Relaxed surfaces of VCsN2 (Fd-3m)

Miller indices refer to the conventional cell with roughly a = 8.2 Å. A slab's termination, or an adsorbate's site, needn't be the most stable one. Unless it was free, the lattice is the bulk crystal's, which may come from another functional.

A (111) slab (12 Cs, 24 N and 12 V atoms), relaxed in r2SCAN+rVV10:
48
Lattice="5.8629 0 0 0 10.1549 0 0 0 30.7412" pbc="T T F"
N 4.397 2.521 8.382
Cs 1.466 3.693 8.459
Cs 4.397 9.693 8.723
V 4.397 2.624 10.019
V 1.466 7.681 10.053
N 1.466 9.387 10.347
N 4.397 4.391 10.573
N 0.033 6.897 10.595
N 2.899 6.897 10.595
N 0.044 1.77 10.681
N 2.887 1.77 10.681
V 1.466 0.901 11.179
V 4.397 6.003 11.172
Cs 1.466 4.289 12.253
Cs 4.397 9.362 12.393
N 4.397 6.001 12.937
N 1.466 0.743 13.019
Cs 4.397 2.588 13.563
Cs 1.466 7.619 13.617
V 1.466 0.839 14.784
V 4.397 5.931 14.76
N 2.936 5.088 15.323
N 5.858 5.088 15.323
N 1.466 2.539 15.371
N 4.397 7.616 15.371
N 2.936 10.145 15.418
N 5.858 10.145 15.418
V 1.466 4.239 15.957
V 4.397 9.302 15.981
Cs 1.466 7.613 17.124
Cs 4.397 2.489 17.178
N 1.466 4.335 17.722
N 4.397 9.231 17.804
Cs 4.397 5.871 18.348
Cs 1.466 0.788 18.489
V 1.466 4.176 19.562
V 4.397 9.229 19.569
N 0.044 3.308 20.06
N 2.887 3.308 20.06
N 0.033 8.336 20.147
N 2.899 8.336 20.147
N 4.397 0.686 20.168
N 1.466 5.846 20.395
V 4.397 2.453 20.722
V 1.466 7.552 20.689
Cs 4.397 5.539 22.018
Cs 1.466 1.384 22.283
N 4.397 2.556 22.359

A (111) slab (6 Cs, 12 N and 6 V atoms), relaxed in r2SCAN+rVV10 with the first 8 atoms held:
24
Lattice="5.8629 0 0 -2.9315 5.0775 0 0 0 29.5444" pbc="T T F"
Cs 1.466 2.539 12.977
N -1.466 4.231 13.575
Cs 4.397 0.846 14.174
V -1.466 4.231 15.371
N 1.466 0.846 15.969
N 0 3.385 15.969
N 2.931 3.385 15.969
V 1.466 2.539 16.567
Cs -1.466 4.231 8.255
N 4.397 0.846 8.763
Cs 1.466 2.539 9.516
V 4.397 0.846 10.438
N -1.466 2.576 11.085
N -2.899 5.059 11.085
N -0.032 5.059 11.085
V -1.466 4.231 11.696
Cs 4.397 0.846 17.707
N 1.466 2.539 18.442
Cs -1.466 4.231 19.237
V 1.466 2.539 20.151
N -0.042 1.668 20.697
N 2.974 1.668 20.697
N 1.466 4.28 20.697
V 4.397 0.846 21.23

A (110) slab (8 Cs, 16 N and 8 V atoms), relaxed in r2SCAN+rVV10:
32
Lattice="5.8629 0 0 0 8.2914 0 0 0 28.1059" pbc="T T F"
Cs 1.466 6.004 7.945
N 4.397 6.061 8.525
N 0.057 8.258 9.646
N 2.874 8.258 9.646
V 1.466 0.93 9.681
Cs 4.397 3.354 9.808
V 4.397 7.144 9.765
N 1.466 2.22 10.897
N 4.397 6.255 11.346
Cs 1.466 7.013 12.44
V 1.466 3.083 12.512
Cs 4.397 0.969 12.596
N 2.935 4.1 12.658
N 5.859 4.1 12.658
V 4.397 5.119 12.728
N 1.466 1.896 13.814
N 4.397 6.041 14.292
V 1.466 0.973 15.378
N 0.003 8.246 15.448
N 2.928 8.246 15.448
Cs 1.466 5.115 15.51
V 4.397 7.229 15.594
Cs 4.397 2.867 15.666
N 1.466 2.109 16.76
N 4.397 6.365 17.209
V 1.466 2.999 18.341
Cs 1.466 7.5 18.298
V 4.397 5.076 18.424
N 2.989 4.112 18.46
N 5.806 4.112 18.46
N 1.466 1.915 19.581
Cs 4.397 1.858 20.161

A (331) slab (24 Cs, 48 N and 24 V atoms), relaxed in r2SCAN+rVV10 with the first 34 atoms held:
96
Lattice="11.7259 0 0 2.9315 12.778 0 0 0 27.7931" pbc="T T F"
N 1.466 2.354 11.994
N 7.329 2.354 11.994
Cs 7.329 7.734 12.232
Cs 13.192 7.734 12.232
V 4.397 5.716 12.708
V 10.26 5.716 12.708
N 2.931 4.708 12.945
N 5.863 4.708 12.945
N 8.794 4.708 12.945
N 11.726 4.708 12.945
N 7.329 11.097 12.945
N 13.192 11.097 12.945
V 1.466 3.699 13.183
V 7.329 3.699 13.183
Cs 4.397 1.681 13.659
Cs 10.26 1.681 13.659
N 4.397 7.062 13.897
N 10.26 7.062 13.897
Cs 4.397 12.442 14.134
Cs 10.26 12.442 14.134
V 7.329 10.424 14.61
V 13.192 10.424 14.61
N 1.466 3.026 14.848
N 7.329 3.026 14.848
N 2.931 9.415 14.848
N 5.863 9.415 14.848
N 8.794 9.415 14.848
N 11.726 9.415 14.848
V 4.397 8.407 15.085
V 10.26 8.407 15.085
Cs 1.466 6.389 15.561
Cs 7.329 6.389 15.561
N 7.329 11.769 15.799
N 13.192 11.769 15.799
Cs 4.386 11.432 8.432
N 4.407 5.64 8.467
Cs 10.368 11.431 8.457
V 7.431 8.958 8.928
N 3.123 8.275 9.021
V 13.303 8.947 8.954
Cs 4.415 2.209 9.085
N 6.205 7.815 9.133
N 9.065 8.237 9.05
N 11.981 7.756 9.162
N 1.44 1.645 9.252
N 7.372 1.645 9.258
V 4.503 6.989 9.367
V 10.368 7.117 9.419
Cs 1.768 4.783 9.809
Cs 7.137 4.76 9.811
Cs 10.282 2.605 9.997
N 7.306 10.322 9.967
N 13.12 10.335 9.959
V 1.478 1.011 10.784
V 7.331 1.007 10.789
N 10.224 6.441 10.965
N 5.921 12.714 10.952
N 8.769 12.691 10.966
N 11.785 12.729 11.014
N 14.634 12.698 10.998
N 4.384 6.472 11.105
V 7.33 11.742 11.238
V 13.199 11.745 11.247
Cs 4.407 9.748 11.721
Cs 10.26 9.812 11.797
Cs 4.398 4.311 15.996
Cs 10.25 4.375 16.072
V 1.458 2.378 16.546
V 7.327 2.381 16.555
N 10.274 7.651 16.688
N 2.872 1.394 16.779
N 5.888 1.432 16.827
N 8.737 1.409 16.841
N 11.749 1.425 16.795
N 4.433 7.682 16.828
V 4.395 0.338 17.004
V 10.248 0.334 17.01
N 1.538 3.788 17.834
N 7.351 3.801 17.826
Cs 4.375 11.518 17.796
Cs 12.889 9.34 17.984
Cs 7.521 9.363 17.982
V 4.29 7.006 18.374
V 10.154 7.134 18.426
N 7.285 12.478 18.535
N 13.218 12.478 18.541
N 2.676 6.367 18.631
N 5.592 5.886 18.743
N 8.452 6.308 18.66
Cs 10.243 11.914 18.708
V 1.355 5.176 18.839
N 11.535 5.848 18.772
V 7.227 5.165 18.865
Cs 4.289 2.692 19.336
N 10.25 8.483 19.326
Cs 10.271 2.691 19.361
